Relaxed structures: P63/mmc Li3P(0001) on Pbca HfO2(010)

5 cells of Li3P(0001) on 3 of HfO2(010), with [1-100] along [10-1]; the film is strained by +3.7% and −1.5% in the plane and +0.2% along its normal. The learned potential PET-MAD placed the film on the substrate, for up to three pairs of terminations. DFT then relaxed up to 6 Å on each side of the interface, with the rest of the substrate held and the rest of the film rigid, and the same atoms of each slab alone.

The interface (48 Hf, 90 Li, 96 O and 30 P atoms), relaxed in r2SCAN+rVV10:
264
Lattice="5.037 5.2138 0 -10.074 5.2138 0 0 0 56" pbc="T T F"
O -2.98 3.417 7.145
O 2.057 3.417 7.145
O -5.501 4.408 7.148
O -0.464 4.408 7.148
O -2.98 8.63 7.145
O -5.501 9.621 7.148
Hf -1.346 2.945 8.153
Hf -8.902 4.876 8.152
Hf -3.865 4.876 8.152
Hf 1.172 4.876 8.152
Hf -6.383 8.159 8.153
Hf -1.346 8.159 8.153
O -0.033 1.41 8.961
O -7.588 6.411 8.96
O -2.551 6.411 8.96
O 2.486 6.411 8.96
O -5.07 6.624 8.961
O -0.033 6.624 8.961
O -7.517 3.921 9.573
O -4.999 3.901 9.574
O -2.48 3.921 9.573
O 0.038 3.9 9.574
O 2.557 3.92 9.573
O -4.999 9.114 9.574
Hf -3.766 2.375 10.409
Hf 1.271 2.375 10.409
Hf -6.284 5.445 10.409
Hf -1.247 5.445 10.409
Hf 3.79 5.445 10.409
Hf -3.766 7.589 10.409
O 0.634 0.657 11.351
O -1.885 1.951 11.353
O -4.403 5.871 11.351
O 0.634 5.871 11.351
O -6.922 7.165 11.353
O -1.885 7.165 11.353
O -4.382 3.249 12.167
O 0.655 3.249 12.167
O -6.901 4.573 12.167
O -1.864 4.573 12.167
O 3.173 4.573 12.167
O -4.382 8.463 12.167
Hf -1.23 2.79 13.108
Hf -8.786 5.031 13.108
Hf -3.749 5.031 13.108
Hf 1.288 5.031 13.108
Hf -6.267 8.004 13.108
Hf -1.23 8.004 13.108
O -0.012 1.242 14.022
O -2.531 1.365 14.022
O -5.049 6.456 14.022
O -0.012 6.456 14.022
O -7.568 6.579 14.022
O -2.531 6.578 14.022
O -2.506 3.849 14.491
O 2.531 3.849 14.491
O -5.025 3.972 14.491
O 0.012 3.972 14.491
O -2.506 9.063 14.491
O -5.025 9.185 14.491
Hf -3.807 2.424 15.405
Hf 1.23 2.424 15.405
Hf -6.325 5.397 15.405
Hf -1.288 5.397 15.405
Hf 3.749 5.397 15.405
Hf -3.807 7.638 15.405
O -0.662 1.962 16.339
O -8.218 5.859 16.339
O -3.181 5.859 16.339
O 1.856 5.859 16.339
O -5.699 7.176 16.339
O -0.662 7.176 16.339
O -3.181 3.252 17.158
O 1.856 3.252 17.158
O -5.699 4.569 17.158
O -0.662 4.569 17.158
O 4.375 4.569 17.158
O -3.181 8.466 17.158
Hf -1.288 2.79 18.092
Hf -8.844 5.031 18.092
Hf -3.807 5.031 18.092
Hf 1.23 5.031 18.092
Hf -6.325 8.004 18.092
Hf -1.288 8.004 18.092
O 0.012 1.365 19.006
O -7.543 6.456 19.006
O -2.506 6.456 19.006
O 2.531 6.456 19.006
O -5.025 6.579 19.006
O 0.012 6.578 19.006
O -5.049 3.849 19.474
O -0.012 3.849 19.474
O -7.568 3.972 19.474
O -2.531 3.972 19.474
O 2.506 3.972 19.474
O -5.049 9.063 19.474
Hf -3.749 2.424 20.389
Hf 1.288 2.424 20.389
Hf -6.267 5.397 20.389
Hf -1.23 5.397 20.389
Hf 3.807 5.397 20.389
Hf -3.749 7.638 20.389
O -1.822 1.975 21.316
O -4.358 5.842 21.299
O 0.663 5.845 21.322
O -9.402 5.851 21.312
O -6.906 7.168 21.344
O -1.853 7.178 21.31
O 0.647 3.254 22.145
O -6.907 4.548 22.125
O -4.388 8.464 22.148
O -4.353 3.237 22.152
O -1.842 4.575 22.15
O 3.152 4.553 22.163
Hf -1.221 2.864 23.094
Hf -8.756 5.029 23.054
Hf -3.728 5.034 23.066
Hf 1.229 4.98 23.088
Hf -6.293 8.011 23.092
Hf -1.255 7.99 23.08
O -2.504 1.349 23.859
O 0.045 1.326 23.938
O -5.019 6.466 23.875
O -2.517 6.54 23.939
O 0.008 6.462 23.934
O -7.527 6.52 24.001
O -5.049 4.016 24.44
O -5.053 9.281 24.441
O -2.514 9.034 24.487
O 2.499 3.826 24.566
O -2.517 3.851 24.579
O 0 3.964 24.577
Hf -3.894 2.38 25.2
Hf 3.686 5.519 25.183
Hf -3.877 7.598 25.207
Hf 1.297 2.233 25.439
Hf -6.282 5.413 25.484
Hf -1.301 5.444 25.713
O -5.69 7.203 26.079
O 2.07 6.188 26.318
O -0.478 7.193 26.285
O -0.372 1.577 26.375
O -8.03 5.79 26.381
O -3.009 6.321 26.412
Li -1.708 2.35 27.364
Li -1.834 7.789 27.482
Li 1.7 4.828 27.744
Li 0.432 0.608 27.756
Li -5.832 7.419 27.805
Li 0.464 6.974 28.082
P -0.942 4.789 28.195
Li -3.336 5.848 28.17
P -5.223 4.351 28.344
Li -7.474 5.242 28.263
P 2.069 2.418 28.943
P -3.982 8.579 28.859
P -1.962 1.081 29.296
Li -0.238 2.805 29.32
Li 3.804 4.054 29.343
Li -2.832 3.426 29.672
Li -5.663 6.659 30.036
Li -1.785 8.363 29.979
Li 1.482 4.728 30.23
Li -9.549 5.696 30.238
Li -1.131 5.434 31.2
Li -4.909 4.382 31.342
Li 2.1 2.326 31.425
Li -4.001 8.421 31.362
Li -1.925 1.282 31.567
P -2.658 3.769 32.54
Li 0.712 7.175 32.521
P -1.626 7.919 32.522
Li 3.756 4.08 32.636
Li -7.347 5.102 32.595
P -5.653 6.85 32.604
P 0.404 0.628 32.707
Li -0.291 3.05 32.658
P 1.375 4.777 32.69
Li -3.307 6.156 32.668
Li -1.96 1.244 33.886
Li 2.07 2.286 33.886
Li -4.982 4.372 33.886
Li -0.953 5.415 33.886
Li -3.975 8.543 33.886
Li 0.388 0.557 35.142
Li -2.634 3.686 35.142
Li 1.396 4.728 35.142
Li -5.656 6.814 35.142
Li -1.626 7.857 35.142
P -1.959 1.205 36.401
P 2.071 2.248 36.401
Li -0.28 2.963 36.401
Li 3.75 4.006 36.401
P -4.981 4.334 36.401
Li -7.332 5.048 36.401
P -0.952 5.376 36.401
Li -3.302 6.091 36.401
Li 0.727 7.134 36.401
P -3.974 8.505 36.401
Li 0.389 0.558 37.659
Li -2.634 3.686 37.659
Li 1.396 4.729 37.659
Li -5.656 6.815 37.659
Li -1.626 7.857 37.659
Li -1.958 1.244 38.918
Li 2.071 2.287 38.918
Li -4.981 4.372 38.918
Li -0.951 5.415 38.918
Li -3.973 8.543 38.918
P 0.39 0.595 40.175
Li -0.282 3.009 40.176
P -2.632 3.723 40.175
Li 3.748 4.052 40.176
P 1.398 4.766 40.175
Li -7.334 5.095 40.176
Li -3.304 6.137 40.176
P -5.654 6.852 40.175
Li 0.726 7.18 40.176
P -1.625 7.894 40.175
Li -1.96 1.244 41.435
Li 2.07 2.286 41.435
Li -4.982 4.372 41.435
Li -0.953 5.415 41.435
Li -3.975 8.543 41.435
Li 0.388 0.557 42.69
Li -2.634 3.686 42.69
Li 1.396 4.728 42.69
Li -5.656 6.814 42.69
Li -1.626 7.857 42.69
P -1.959 1.205 43.95
P 2.071 2.248 43.95
Li -0.28 2.963 43.949
Li 3.75 4.006 43.949
P -4.981 4.334 43.95
Li -7.332 5.048 43.949
P -0.952 5.376 43.95
Li -3.302 6.091 43.949
Li 0.727 7.134 43.949
P -3.974 8.505 43.95
Li 0.385 0.568 45.197
Li -2.638 3.696 45.197
Li 1.392 4.739 45.197
Li -5.66 6.825 45.197
Li -1.63 7.867 45.197
Li -1.959 1.254 46.421
Li 2.07 2.296 46.421
Li -4.982 4.382 46.421
Li -0.952 5.425 46.421
Li -3.974 8.553 46.421
Li -0.282 3.032 47.611
Li 3.748 4.075 47.611
Li -7.334 5.118 47.611
Li -3.304 6.161 47.611
Li 0.726 7.203 47.611
P 0.389 0.617 47.723
P -2.633 3.745 47.723
P 1.396 4.788 47.723
P -5.655 6.873 47.723
P -1.626 7.916 47.723
Li -1.957 1.25 48.855
Li 2.072 2.293 48.855
Li -4.979 4.378 48.855
Li -0.95 5.421 48.855
Li -3.972 8.549 48.855

The strained slab of P63/mmc Li3P(0001) alone (90 Li and 30 P atoms), relaxed in r2SCAN+rVV10:
120
Lattice="5.037 5.2138 0 -10.074 5.2138 0 0 0 34.56" pbc="T T F"
Li 0.402 0.548 6.697
Li -2.62 3.676 6.697
Li 1.409 4.719 6.697
Li -5.643 6.804 6.697
Li -1.613 7.847 6.697
P -1.941 1.172 7.819
P 2.089 2.214 7.819
P -4.963 4.3 7.819
P -0.933 5.343 7.819
P -3.955 8.471 7.819
Li -0.263 2.932 7.917
Li 3.767 3.974 7.917
Li -7.315 5.017 7.917
Li -3.285 6.06 7.917
Li 0.745 7.103 7.917
Li 0.405 0.545 9.134
Li -2.617 3.674 9.134
Li 1.413 4.716 9.134
Li -5.639 6.802 9.134
Li -1.61 7.845 9.134
Li -1.941 1.23 10.356
Li 2.089 2.273 10.356
Li -4.963 4.359 10.356
Li -0.933 5.401 10.356
Li -3.956 8.53 10.356
P 0.405 0.601 11.621
Li -0.267 3.011 11.62
P -2.618 3.729 11.621
Li 3.763 4.054 11.62
P 1.412 4.772 11.621
Li -7.319 5.097 11.62
Li -3.289 6.139 11.62
P -5.64 6.857 11.621
Li 0.741 7.182 11.62
P -1.61 7.9 11.621
Li -1.941 1.234 12.864
Li 2.088 2.277 12.864
Li -4.963 4.362 12.864
Li -0.934 5.405 12.864
Li -3.956 8.533 12.864
Li 0.407 0.548 14.119
Li -2.615 3.676 14.119
Li 1.415 4.719 14.119
Li -5.637 6.804 14.119
Li -1.608 7.847 14.119
P -1.94 1.196 15.379
P 2.089 2.238 15.379
Li -0.261 2.953 15.378
Li 3.768 3.996 15.378
P -4.963 4.324 15.379
Li -7.313 5.039 15.378
P -0.933 5.367 15.379
Li -3.284 6.082 15.378
Li 0.746 7.124 15.378
P -3.955 8.495 15.379
Li 0.408 0.549 16.637
Li -2.615 3.677 16.637
Li 1.415 4.72 16.637
Li -5.637 6.805 16.637
Li -1.607 7.848 16.637
Li -1.94 1.234 17.895
Li 2.09 2.277 17.895
Li -4.962 4.362 17.895
Li -0.932 5.405 17.895
Li -3.955 8.534 17.895
P 0.409 0.585 19.152
Li -0.263 3 19.154
P -2.613 3.714 19.152
Li 3.767 4.042 19.154
P 1.416 4.757 19.152
Li -7.315 5.085 19.154
Li -3.285 6.128 19.154
P -5.636 6.842 19.152
Li 0.745 7.171 19.154
P -1.606 7.885 19.152
Li -1.941 1.234 20.413
Li 2.088 2.277 20.413
Li -4.963 4.362 20.413
Li -0.934 5.405 20.413
Li -3.956 8.533 20.413
Li 0.407 0.548 21.668
Li -2.615 3.676 21.668
Li 1.415 4.719 21.668
Li -5.637 6.804 21.668
Li -1.608 7.847 21.668
P -1.94 1.196 22.927
P 2.089 2.238 22.927
Li -0.261 2.953 22.927
Li 3.768 3.996 22.927
P -4.963 4.324 22.927
Li -7.313 5.039 22.927
P -0.933 5.367 22.927
Li -3.284 6.082 22.927
Li 0.746 7.124 22.927
P -3.955 8.495 22.927
Li 0.404 0.559 24.174
Li -2.619 3.687 24.174
Li 1.411 4.73 24.174
Li -5.641 6.815 24.174
Li -1.611 7.858 24.174
Li -1.941 1.244 25.399
Li 2.089 2.287 25.399
Li -4.963 4.372 25.399
Li -0.933 5.415 25.399
Li -3.955 8.543 25.399
Li -0.263 3.023 26.588
Li 3.767 4.065 26.588
Li -7.315 5.108 26.588
Li -3.285 6.151 26.588
Li 0.744 7.194 26.588
P 0.408 0.607 26.7
P -2.614 3.735 26.7
P 1.415 4.778 26.7
P -5.637 6.864 26.7
P -1.607 7.906 26.7
Li -1.938 1.24 27.832
Li 2.091 2.283 27.832
Li -4.96 4.369 27.832
Li -0.931 5.411 27.832
Li -3.953 8.54 27.832
